Relaxed crystal structures

Ti6MnGe (Pm-3), relaxed in r2SCAN:
{"group": "Pm-3", "cell": {"a": 5.06}, "sites": [["Ti", "6f", 0.2452, 0, 0.5], ["Mn", "1a", 0, 0, 0], ["Ge", "1b", 0.5, 0.5, 0.5]]}

Ti6MnGe (P-4), relaxed in r2SCAN:
{"group": "P-4", "cell": {"a": 10.128, "c": 5.156}, "sites": [["Ti", "4h", 0.9131, 0.3961, 0.4941], ["Ti", "4h", 0.8532, 0.0252, 0.2776], ["Ti", "4h", 0.8098, 0.2867, 0.98], ["Ge", "4h", 0.7935, 0.0352, 0.7814], ["Ti", "4h", 0.5901, 0.0925, 0.0623], ["Ti", "4h", 0.6715, 0.4939, 0.1519], ["Ti", "4h", 0.6809, 0.2207, 0.4931], ["Mn", "4h", 0.6602, 0.4703, 0.6455]]}

Ti6MnGe (R-3m), relaxed in r2SCAN:
{"group": "R-3m", "cell": {"a": 4.548, "c": 21.752}, "sites": [["Mn", "3a", 0, 0, 0], ["Ge", "3b", 0, 0, 0.5], ["Ti", "6c", 0, 0, 0.1209], ["Ti", "6c", 0, 0, 0.2473], ["Ti", "6c", 0, 0, 0.3693]]}

Ti3Ge (Fm-3m), relaxed in r2SCAN:
{"group": "Fm-3m", "cell": {"a": 6.344}, "sites": [["Ge", "4a", 0, 0, 0], ["Ti", "4b", 0.5, 0.5, 0.5], ["Ti", "8c", 0.25, 0.25, 0.25]]}

Ti6MnGe (R3m), relaxed in r2SCAN:
{"group": "R3m", "cell": {"a": 4.484, "c": 22.012}, "sites": [["Ge", "3a", 0, 0, 0.011], ["Ti", "3a", 0, 0, 0.1399], ["Mn", "3a", 0, 0, 0.2585], ["Ti", "3a", 0, 0, 0.3742], ["Ti", "3a", 0, 0, 0.502], ["Ti", "3a", 0, 0, 0.6259], ["Ti", "3a", 0, 0, 0.7582], ["Ti", "3a", 0, 0, 0.8854]]}

Ti6MnGe (Cmc21), relaxed in r2SCAN:
{"group": "Cmc2_1", "cell": {"a": 3.398, "b": 9.893, "c": 15.777}, "sites": [["Ge", "4a", 0, 0.3454, 0.25], ["Ti", "4a", 0, 0.0523, 0.2485], ["Ti", "4a", 0, 0.7423, 0.1427], ["Ti", "4a", 0, 0.4711, 0.0992], ["Mn", "4a", 0, 0.1486, 0.0253], ["Ti", "4a", 0, 0.8517, 0.9799], ["Ti", "4a", 0, 0.5472, 0.9057], ["Ti", "4a", 0, 0.266, 0.8529]]}

Ti6MnGe (P-4m2), relaxed in r2SCAN:
{"group": "P-4m2", "cell": {"a": 5.049, "c": 10.134}, "sites": [["Ti", "1a", 0, 0, 0], ["Ti", "2e", 0, 0, 0.2536], ["Ti", "1d", 0, 0, 0.5], ["Ti", "4k", 0.2512, 0.5, 0.1235], ["Ti", "4k", 0.2477, 0.5, 0.6276], ["Mn", "2g", 0, 0.5, 0.8723], ["Ge", "2g", 0, 0.5, 0.3773]]}

Ti6MnGe (F4132), relaxed in r2SCAN:
{"group": "F4_132", "cell": {"a": 10.097}, "sites": [["Mn", "8a", 0, 0, 0], ["Ge", "8b", 0.5, 0.5, 0.5], ["Ti", "48g", 0.125, 0.0045, 0.2455]]}

Ti6MnGe (Pmmn), relaxed in r2SCAN:
{"group": "Pmmn", "origin": 1, "cell": {"a": 4.4, "b": 9.084, "c": 6.304}, "sites": [["Mn", "2a", 0, 0, 0.133], ["Ge", "2a", 0, 0, 0.6165], ["Ti", "2b", 0, 0.5, 0.6525], ["Ti", "2b", 0, 0.5, 0.1045], ["Ti", "4e", 0, 0.2382, 0.3639], ["Ti", "4e", 0, 0.2283, 0.8936]]}

Ti6MnGe (P-6m2), relaxed in r2SCAN:
{"group": "P-6m2", "cell": {"a": 5.693, "c": 4.614}, "sites": [["Ge", "1d", "1/3", "2/3", 0.5], ["Mn", "1e", "2/3", "1/3", 0], ["Ti", "3k", 0.8299, 0.1701, 0.5], ["Ti", "3j", 0.1714, 0.8286, 0]]}

Ti6MnGe (Pmna), relaxed in r2SCAN:
{"group": "Pmna", "cell": {"a": 5.111, "b": 7.12, "c": 7.11}, "sites": [["Mn", "2a", 0, 0, 0], ["Ge", "2c", 0.5, 0.5, 0], ["Ti", "4g", 0.25, 0.2418, 0.25], ["Ti", "4h", 0, 0.3705, 0.8828], ["Ti", "4h", 0, 0.1235, 0.6298]]}

Ti6MnGe (P-4m2), relaxed in r2SCAN:
{"group": "P-4m2", "cell": {"a": 5.055, "c": 50.709}, "sites": [["Ti", "1a", 0, 0, 0], ["Ti", "1d", 0, 0, 0.5], ["Ti", "2e", 0, 0, 0.0504], ["Ti", "2e", 0, 0, 0.1008], ["Ti", "2e", 0, 0, 0.1511], ["Ti", "2e", 0, 0, 0.202], ["Ti", "2e", 0, 0, 0.2522], ["Ti", "2e", 0, 0, 0.302], ["Ti", "2e", 0, 0, 0.3508], ["Ti", "2e", 0, 0, 0.4007], ["Ti", "2e", 0, 0, 0.4502], ["Ti", "4k", 0.2495, 0.5, 0.0252], ["Ti", "4k", 0.2492, 0.5, 0.126], ["Ti", "4k", 0.2524, 0.5, 0.2263], ["Ti", "4k", 0.251, 0.5, 0.3265], ["Ti", "4k", 0.2501, 0.5, 0.4254], ["Ti", "4k", 0.2502, 0.5, 0.5248], ["Ti", "4k", 0.2496, 0.5, 0.6243], ["Ti", "4k", 0.2478, 0.5, 0.724], ["Ti", "4k", 0.2494, 0.5, 0.8234], ["Ti", "4k", 0.2495, 0.5, 0.9244], ["Mn", "2g", 0, 0.5, 0.9748], ["Mn", "2g", 0, 0.5, 0.0755], ["Mn", "2g", 0, 0.5, 0.874], ["Mn", "2g", 0, 0.5, 0.1764], ["Mn", "2g", 0, 0.5, 0.7727], ["Ge", "2g", 0, 0.5, 0.2768], ["Ge", "2g", 0, 0.5, 0.6741], ["Ge", "2g", 0, 0.5, 0.3759], ["Ge", "2g", 0, 0.5, 0.5746], ["Ge", "2g", 0, 0.5, 0.4751]]}

Ti6MnGe (Pmma), relaxed in r2SCAN:
{"group": "Pmma", "cell": {"a": 4.577, "b": 6.103, "c": 9.422}, "sites": [["Mn", "2e", 0.25, 0, 0.3396], ["Ge", "2f", 0.25, 0.5, 0.8401], ["Ti", "2f", 0.25, 0.5, 0.3619], ["Ti", "2e", 0.25, 0, 0.8728], ["Ti", "4k", 0.25, 0.2665, 0.1082], ["Ti", "4k", 0.25, 0.2297, 0.6051]]}

Ti6MnGe (Pmmn), relaxed in r2SCAN:
{"group": "Pmmn", "origin": 2, "cell": {"a": 4.558, "b": 6.086, "c": 9.481}, "sites": [["Mn", "2a", 0.25, 0.25, 0.0771], ["Ge", "2b", 0.25, 0.75, 0.5827], ["Ti", "2b", 0.25, 0.75, 0.1185], ["Ti", "2a", 0.25, 0.25, 0.6089], ["Ti", "4e", 0.25, 0.5251, 0.8491], ["Ti", "4e", 0.25, 0.4783, 0.3521]]}

Ti6MnGe (P21/m), relaxed in r2SCAN:
{"group": "P2_1/m", "cell": {"a": 5.624, "b": 4.513, "c": 11.292, "beta": 113.44}, "sites": [["Mn", "2e", 0.8202, 0.25, 0.0828], ["Ge", "2e", 0.8373, 0.25, 0.582], ["Ti", "2e", 0.3656, 0.25, 0.318], ["Ti", "2e", 0.3753, 0.25, 0.813], ["Ti", "2e", 0.3236, 0.25, 0.0623], ["Ti", "2e", 0.3321, 0.25, 0.5603], ["Ti", "2e", 0.8848, 0.25, 0.8355], ["Ti", "2e", 0.8706, 0.25, 0.3306]]}

Ti6MnGe (P21/m), relaxed in r2SCAN:
{"group": "P2_1/m", "cell": {"a": 5.551, "b": 4.543, "c": 22.284, "beta": 111.83}, "sites": [["Mn", "2e", 0.8958, 0.25, 0.1576], ["Ti", "2e", 0.3879, 0.25, 0.1584], ["Ti", "2e", 0.3754, 0.25, 0.0339], ["Ti", "2e", 0.8835, 0.25, 0.0334], ["Mn", "2e", 0.867, 0.25, 0.9052], ["Ti", "2e", 0.3562, 0.25, 0.9055], ["Ti", "2e", 0.3262, 0.25, 0.7794], ["Ti", "2e", 0.8343, 0.25, 0.7844], ["Ge", "2e", 0.8401, 0.25, 0.4183], ["Ti", "2e", 0.3305, 0.25, 0.4086], ["Ti", "2e", 0.3996, 0.25, 0.2897], ["Ti", "2e", 0.8954, 0.25, 0.2905], ["Ge", "2e", 0.8039, 0.25, 0.6619], ["Ti", "2e", 0.2994, 0.25, 0.6544], ["Ti", "2e", 0.3654, 0.25, 0.5319], ["Ti", "2e", 0.8683, 0.25, 0.5425]]}

Ti6MnGe (C2/m), relaxed in r2SCAN:
{"group": "C2/m", "cell": {"a": 10.199, "b": 3.095, "c": 32.267, "beta": 93.77}, "sites": [["Ti", "4i", 0.037, 0, 0.059], ["Ti", "4i", 0.0939, 0, 0.7259], ["Ti", "4i", 0.1015, 0, 0.3799], ["Ti", "4i", 0.1179, 0, 0.8359], ["Ti", "4i", 0.1304, 0, 0.4917], ["Ti", "4i", 0.1464, 0, 0.1427], ["Ti", "4i", 0.1726, 0, 0.642], ["Ti", "4i", 0.1804, 0, 0.2963], ["Ti", "4i", 0.2355, 0, 0.9207], ["Ti", "4i", 0.3616, 0, 0.0087], ["Ti", "4i", 0.4292, 0, 0.7812], ["Ti", "4i", 0.4364, 0, 0.4358], ["Mn", "4i", 0.4589, 0, 0.1122], ["Mn", "4i", 0.4959, 0, 0.673], ["Ge", "4i", 0.2768, 0, 0.5649], ["Ge", "4i", 0.2822, 0, 0.2194]]}
